Relaxed point defects in Cd2BeZnSe4 (Pmn21)

Each is one defect in a periodic cell, named by the atoms that it adds and removes. Nearby atoms may have rearranged, and its site needn't be the most stable one. Unless it was free, the lattice is the bulk crystal's, which may come from another functional.

Be in place of one Se atom (Be7Cd12Se23Zn6, charge -4), relaxed in r2SCAN:
48
Lattice="0 7.1167 -6.6942 8.0422 0 -6.6942 -8.0422 -7.1167 -6.6942" pbc="T T T"
Se -0.056 -1.212 -17.923
Be 2.325 2.12 -17.346
Zn 0.357 1.189 -17.11
Cd 1.875 2.443 -15.053
Se -0.126 0.811 -14.283
Se 1.859 -2.22 -14.115
Se 6.063 4.903 -14.082
Se -1.934 -2.247 -14.009
Zn -4.043 -1.005 -13.386
Cd -1.946 -4.805 -13.292
Be -0.002 -1.112 -13.332
Cd -2.006 2.278 -13.303
Se 0.019 -1.062 -11.099
Se -3.93 -0.929 -10.928
Se 3.999 -0.802 -10.91
Se 2.213 2.248 -10.896
Se 3.986 6.235 -10.916
Se -2.14 -4.977 -10.691
Se -2.004 2.196 -10.66
Se 5.946 2.274 -10.66
Cd 2.068 -2.694 -10.466
Zn 0.183 1.161 -10.091
Be 3.99 1.244 -10.052
Cd 1.995 4.69 -10.097
Be -4.033 -5.951 -10.023
Cd -1.957 -2.424 -10.005
Cd -6.009 -2.243 -10.02
Be -3.952 1.15 -10.024
Cd 5.999 4.837 -9.941
Se -4.118 -5.963 -7.799
Se 4.039 1.144 -7.781
Se -3.954 1.035 -7.733
Se -0.015 0.94 -7.567
Se 1.887 4.893 -7.418
Se -1.916 -2.255 -7.325
Se 1.846 -2.117 -7.318
Be -0.05 5.935 -6.755
Zn -4.071 -1.098 -6.655
Be 0.009 -1.136 -6.661
Zn 3.904 -1.066 -6.704
Cd 1.99 2.35 -6.651
Cd -2.045 2.357 -6.61
Cd -6.057 -4.755 -6.175
Se -0.063 -1.097 -4.4
Se 2.103 2.251 -4.015
Cd -2.156 -2.372 -3.348
Zn -0.003 1.091 -3.315
Se 0.032 0.879 -0.902

Be in place of one Se atom (Be7Cd12Se23Zn6, charge +1, atomic moments summing to 0.6 μB), relaxed in r2SCAN:
48
Lattice="0 7.1167 -6.6942 8.0422 0 -6.6942 -8.0422 -7.1167 -6.6942" pbc="T T T"
Se 0.078 -1.245 -17.827
Se 1.999 2.207 -17.435
Zn -0.12 1.077 -17.288
Se -4.071 0.985 -14.574
Se -1.896 -2.379 -14.107
Se 1.914 -2.282 -14.094
Se 6.161 4.79 -14.081
Be -0.023 -1.343 -13.868
Se -0.179 0.803 -13.643
Zn -3.964 -1.132 -13.384
Cd -2.002 -4.933 -13.275
Cd 2.032 2.302 -13.275
Be -0.955 0.902 -11.615
Se 3.839 -0.983 -10.964
Se -2.42 2.355 -11.012
Se 4.063 6.166 -10.974
Se -3.77 -0.945 -10.947
Se 5.965 2.091 -10.775
Se -2.12 -4.765 -10.647
Se 2.199 2.156 -10.635
Cd -1.217 -1.595 -10.171
Be -4.123 1.137 -10.178
Be -3.963 -6.003 -10.12
Cd -5.801 -2.399 -10.064
Cd 1.589 -2.249 -10.103
Be 4.078 1.067 -10.064
Cd 6.011 4.645 -10.092
Cd 2.072 4.74 -9.964
Zn 0.416 0.624 -9.823
Se -4.093 1.102 -7.9
Se 4.069 0.974 -7.813
Se -1.873 -2.037 -7.53
Se 0.103 0.839 -7.452
Se 1.881 -2.317 -7.381
Se 1.966 4.844 -7.336
Cd -2.279 -4.499 -7.045
Cd -6.069 -4.873 -6.702
Zn 4.015 -1.207 -6.73
Zn -4.012 -1.029 -6.729
Cd -2.014 2.238 -6.739
Be 0.026 5.85 -6.713
Be 0.044 -1.228 -6.617
Cd 2.125 2.308 -6.639
Se 0.004 -1.211 -4.398
Se 2.163 2.167 -4.017
Zn 0.048 1.012 -3.37
Cd -2.119 -2.278 -3.306
Se -0.011 0.785 -0.903

Be in place of one Se atom (Be7Cd12Se23Zn6, charge +3, atomic moments summing to 0.4 μB), loosely relaxed in r2SCAN:
48
Lattice="0 7.1167 -6.6942 8.0422 0 -6.6942 -8.0422 -7.1167 -6.6942" pbc="T T T"
Se 0.005 -1.08 -17.939
Zn -0.603 0.881 -16.821
Be 2.031 0.017 -14.612
Se 3.895 1.135 -14.646
Se 0.087 0.971 -14.458
Se -1.916 -2.184 -14.19
Se 1.947 -2.081 -14.18
Se 6.11 4.953 -14.124
Zn -4.025 -1.046 -13.569
Cd -1.981 -4.757 -13.537
Be -0.094 -1.136 -13.507
Cd -2.146 2.434 -13.384
Cd 1.973 2.687 -13.291
Se -0.065 -1.027 -11.294
Se -4.076 -0.818 -11.079
Se 4.088 -0.846 -11.041
Se 3.994 6.287 -11.015
Se -2.296 -4.802 -10.88
Se 5.94 2.243 -10.77
Se -2.017 2.308 -10.777
Se 2.163 2.265 -10.774
Cd -6.023 -2.37 -10.161
Cd 1.998 -2.091 -10.17
Be -4.126 -5.901 -10.141
Cd -2.061 -2.294 -10.138
Be -3.505 0.944 -10.051
Zn 0.077 1.136 -10.14
Be 4.065 1.204 -10.135
Cd 5.966 4.797 -10.133
Cd 2.019 4.847 -10.035
Se -4.063 -5.935 -7.864
Se 4.001 1.151 -7.909
Se -0.065 0.939 -7.702
Se -7.98 -6.169 -7.636
Se 1.912 -2.084 -7.566
Se -1.824 -2.215 -7.511
Se 1.884 4.933 -7.416
Be 0.008 -1.082 -6.791
Zn 4.032 -0.981 -6.765
Cd 1.976 2.371 -6.764
Be -0.02 6.015 -6.811
Zn -3.803 -1.091 -6.73
Cd -1.876 2.469 -6.647
Cd -6.041 -4.921 -6.278
Se 0.024 -1.06 -4.559
Se 2.06 2.258 -4.123
Zn 0.013 1.107 -3.405
Cd -1.956 -2.232 -3.333

Be in place of one Se atom (Be7Cd12Se23Zn6, charge -1, atomic moments summing to 0.5 μB), relaxed in r2SCAN:
48
Lattice="0 7.1167 -6.6942 8.0422 0 -6.6942 -8.0422 -7.1167 -6.6942" pbc="T T T"
Se 0.04 -1.031 -17.989
Se 2.057 2.196 -17.356
Zn -0.179 1.096 -16.519
Be -0.513 0.214 -14.5
Se 3.86 1.133 -14.491
Se -1.646 -1.809 -14.168
Se 6.124 4.948 -14.14
Se 2.06 -2.342 -14.048
Cd -1.549 2.28 -13.599
Cd -1.938 -4.658 -13.466
Zn -3.983 -0.926 -13.461
Cd 1.346 1.199 -13.323
Be 0.39 -1.234 -13.118
Se 0.075 -1.171 -10.961
Se -4.02 -0.869 -10.989
Se 4.023 6.299 -10.985
Se -2.171 -4.789 -10.877
Se 4.014 -0.879 -10.944
Se -2.12 2.191 -10.804
Se 2.082 2.196 -10.842
Se 5.897 2.289 -10.733
Cd 2.029 4.754 -10.192
Cd 6.078 4.878 -10.151
Be -4.028 -5.875 -10.118
Be -4.047 1.179 -10.057
Be 3.979 1.194 -10.096
Cd -6.065 -2.265 -10.028
Cd -2.067 -2.316 -9.98
Zn -0.006 1.127 -9.999
Cd 2.115 -2.406 -9.832
Se -3.907 -5.874 -7.861
Se 4.035 1.203 -7.844
Se -0.047 0.973 -7.551
Se 1.978 4.969 -7.511
Se -1.824 -2.204 -7.36
Se 1.922 -2.315 -7.246
Zn 3.95 -1.03 -6.772
Be 0.02 5.974 -6.823
Zn -3.917 -1.06 -6.724
Be 0.092 -1.119 -6.746
Cd -2.143 2.397 -6.702
Cd 1.985 2.431 -6.714
Cd -5.955 -4.866 -6.577
Se -0.021 -1.052 -4.481
Se 2.101 2.291 -4.07
Cd -2.03 -2.385 -3.398
Zn -0.001 1.138 -3.422
Se 0.035 0.955 -0.967

Be in place of one Se atom (Be7Cd12Se23Zn6, charge -3, atomic moments summing to 0.5 μB), loosely relaxed in r2SCAN:
48
Lattice="0 7.1167 -6.6942 8.0422 0 -6.6942 -8.0422 -7.1167 -6.6942" pbc="T T T"
Se -0.08 -1.165 -17.898
Be 2.208 2.03 -17.359
Zn 0.175 1.23 -17.024
Cd 1.859 2.387 -15.01
Se -0.16 0.797 -14.257
Se 1.861 -2.201 -14.129
Se 6.089 4.904 -14.077
Se -1.953 -2.252 -13.995
Zn -4.054 -1.001 -13.398
Cd -1.976 -4.823 -13.325
Be -0.016 -1.139 -13.319
Cd -2.041 2.289 -13.319
Se 0.096 -1.184 -11.085
Se 4.067 -0.816 -10.952
Se -3.991 -0.809 -10.925
Se 2.193 2.214 -10.903
Se 3.975 6.245 -10.916
Se -2.19 -4.911 -10.701
Se -1.958 2.218 -10.663
Se 5.936 2.269 -10.646
Cd 2.282 -2.734 -10.42
Zn 0.203 1.068 -10.094
Be 3.974 1.228 -10.051
Cd 2.013 4.661 -10.076
Be -4.067 -5.931 -10.025
Cd -2.012 -2.337 -10.032
Cd -6.033 -2.231 -10.042
Be -3.849 1.243 -9.938
Cd 5.987 4.841 -9.936
Se -4.152 -5.948 -7.792
Se 4.02 1.101 -7.789
Se -3.931 1.064 -7.709
Se -0.011 0.909 -7.585
Se -1.911 -2.258 -7.361
Se 1.862 -2.172 -7.378
Se 1.883 4.894 -7.401
Be 0.018 -1.167 -6.701
Zn -4.05 -1.12 -6.698
Zn 3.92 -1.107 -6.703
Cd 1.99 2.341 -6.662
Be -0.045 5.954 -6.737
Cd -1.986 2.373 -6.585
Cd -6.094 -4.685 -6.215
Se 0.002 -1.085 -4.432
Se 2.085 2.276 -4.023
Cd -2.053 -2.331 -3.337
Zn -0.007 1.094 -3.318
Se 0.025 0.889 -0.904

One Zn vacancy (Be12Cd24Se48Zn11, charge -2), relaxed in r2SCAN:
95
Lattice="8.0422 7.1167 -6.6942 -8.0422 7.1167 -6.6942 0 14.2334 6.6942" pbc="T T T"
Se 0.005 13.328 -11.215
Cd -1.902 12.02 -10.087
Cd 1.912 12.026 -10.086
Se 0.004 15.058 -7.748
Se 0.005 22.233 -7.613
Se -1.892 12.016 -7.41
Se 1.902 12.014 -7.409
Se -1.895 19.093 -7.399
Se 1.902 19.093 -7.401
Cd -1.899 16.476 -6.75
Cd 1.91 16.476 -6.753
Cd -2.003 9.468 -6.706
Cd 2.016 9.467 -6.704
Zn -4.017 13.141 -6.737
Zn 4.025 13.141 -6.738
Be 0.005 13.151 -6.715
Be 0.004 20.163 -6.748
Be 0.004 27.272 -6.673
Cd -6.034 9.414 -6.573
Cd 6.048 9.413 -6.57
Se 0.004 6.006 -4.484
Se 0.005 13.137 -4.455
Se 0.004 20.285 -4.493
Se -3.998 6.245 -4.273
Se 4.008 6.243 -4.273
Se -4.019 13.375 -4.276
Se 4.028 13.373 -4.276
Se -4.008 20.481 -4.291
Se 4.017 20.483 -4.291
Se -2.055 9.353 -4.056
Se 2.069 9.353 -4.056
Se -2.111 16.481 -4.064
Se 2.127 16.484 -4.066
Se -5.878 9.298 -3.997
Se 5.89 9.295 -3.997
Se -5.928 16.469 -4.047
Se 5.937 16.468 -4.046
Se -2.109 23.622 -4.032
Se 2.127 23.628 -4.036
Zn 0.006 8.188 -3.374
Be 4.011 8.348 -3.426
Be -3.998 8.351 -3.427
Cd -5.977 11.804 -3.383
Cd 5.986 11.803 -3.381
Cd -2.032 11.903 -3.353
Cd 2.04 11.901 -3.353
Zn 0.014 15.332 -3.407
Be -4.006 15.42 -3.395
Be 4.019 15.419 -3.394
Cd -6.008 19.031 -3.354
Cd -2.014 19.027 -3.359
Cd 2.022 19.028 -3.358
Cd 6.016 19.031 -3.353
Be -4.002 22.535 -3.388
Zn 0.016 22.472 -3.384
Be 4.017 22.536 -3.387
Cd -2.034 4.789 -3.328
Cd 2.044 4.789 -3.329
Se -3.998 8.206 -1.149
Se 4.012 8.206 -1.148
Se -4.017 15.322 -1.142
Se 4.029 15.323 -1.141
Se -4.023 22.437 -1.148
Se 4.036 22.437 -1.148
Se 0.005 7.984 -0.915
Se 0.006 15.122 -0.941
Se 0.007 22.232 -0.928
Se -1.895 4.863 -0.693
Se 1.903 4.864 -0.693
Se -1.901 11.999 -0.7
Se 1.909 11.998 -0.699
Se -6.121 19.118 -0.724
Se -1.896 19.119 -0.713
Se 1.906 19.117 -0.713
Se 6.13 19.118 -0.724
Zn -4.045 13.127 -0.053
Zn 4.051 13.127 -0.053
Be 0.004 5.93 -0.019
Cd -2.002 9.433 0.002
Cd 2.014 9.432 0.003
Be 0.004 13.069 -0.048
Cd -6.036 16.575 0.016
Cd -1.995 16.566 -0.003
Cd 2.007 16.564 -0.001
Cd 6.047 16.575 0.02
Be 0.005 20.178 -0.038
Zn -4.016 20.269 -0.016
Zn 4.023 20.269 -0.017
Se 0.003 5.997 2.232
Se 0.004 13.154 2.2
Se -2.114 16.466 2.635
Se 2.126 16.467 2.636
Zn 0.003 8.172 3.32
Zn 0.004 15.33 3.343
Se 0.006 15.107 5.768

One Cd vacancy (Be12Cd23Se48Zn12, charge -2), relaxed in r2SCAN:
95
Lattice="8.0422 7.1167 -6.6942 -8.0422 7.1167 -6.6942 0 14.2334 6.6942" pbc="T T T"
Se -0.016 13.146 -11.198
Cd 2.022 11.933 -10.073
Zn 0.128 15.366 -10.135
Cd -2.024 11.922 -10.018
Se -4.013 15.321 -7.845
Se 4.026 15.311 -7.835
Se 0.004 15.103 -7.65
Se -0.001 22.234 -7.615
Se -1.933 12.004 -7.376
Se 1.904 12.002 -7.411
Se -1.901 19.112 -7.412
Se 1.904 19.118 -7.422
Cd -2.166 9.404 -6.755
Zn -4.152 13.103 -6.771
Be -0.018 13.055 -6.751
Be -0.001 27.358 -6.778
Cd 2.009 9.442 -6.71
Cd 6.227 9.384 -6.73
Zn 4.045 13.124 -6.744
Cd -1.988 16.545 -6.708
Cd 1.996 16.556 -6.724
Be 0.005 20.173 -6.743
Se 0.029 6.008 -4.485
Se -0.002 13.138 -4.493
Se 0.001 20.265 -4.491
Se -4.01 6.244 -4.298
Se 3.993 6.224 -4.267
Se 4.029 13.347 -4.28
Se -4.04 13.362 -4.287
Se -4.02 20.472 -4.279
Se 4.022 20.472 -4.281
Se -5.888 9.315 -4.229
Se -2.128 9.337 -4.077
Se 2.119 9.341 -4.061
Se 5.951 9.327 -4.067
Se -5.926 16.469 -4.054
Se -2.115 16.469 -4.055
Se 2.12 16.465 -4.063
Se 5.931 16.466 -4.05
Se -2.116 23.582 -4.035
Se 2.122 23.578 -4.032
Zn -0.027 8.198 -3.405
Be -4.092 8.322 -3.41
Be 4.044 8.287 -3.401
Cd -6.004 11.773 -3.421
Cd -2.051 11.889 -3.385
Cd 2.027 11.894 -3.359
Cd 6.043 11.877 -3.382
Zn 0.002 15.316 -3.39
Be -4.022 15.396 -3.391
Be 4.027 15.403 -3.392
Cd 2.023 19.024 -3.352
Zn -0.004 22.445 -3.354
Be 4.038 22.528 -3.371
Cd -2.021 4.796 -3.34
Cd -6.024 19.035 -3.334
Cd -2.026 19.032 -3.331
Cd 6.032 19.034 -3.342
Be -4.022 22.517 -3.305
Cd 2.016 4.766 -3.199
Se -4.009 15.324 -1.137
Se 4.018 15.32 -1.144
Se -4.237 22.536 -1.125
Se 4.065 22.459 -1.125
Se 0.219 0.916 -0.863
Se 0 8.004 -0.944
Se 0.003 15.121 -0.937
Se -0.027 22.25 -0.906
Se -1.883 4.868 -0.694
Se -1.903 11.997 -0.722
Se 1.903 11.999 -0.712
Se -6.137 19.107 -0.698
Se -1.914 19.139 -0.695
Se 1.905 19.132 -0.715
Se 6.13 19.117 -0.705
Se 1.88 4.741 -0.613
Be 0.084 5.921 -0.079
Zn -4.047 20.396 -0.088
Cd -1.994 9.434 -0.008
Cd 2.003 9.431 -0.012
Zn -4.023 13.133 -0.041
Be -0.003 13.065 -0.044
Zn 4.024 13.138 -0.028
Cd -6.034 16.568 0.012
Cd -1.99 16.585 0.019
Cd 2 16.576 0.024
Cd 6.035 16.572 0.021
Be -0.004 20.189 -0.041
Zn 4.026 20.274 -0.024
Se 0.022 6.026 2.199
Se 0.001 13.161 2.198
Se 2.118 16.465 2.633
Se -2.098 16.454 2.659
Zn 0.006 8.179 3.318
Zn 0.019 15.304 3.446
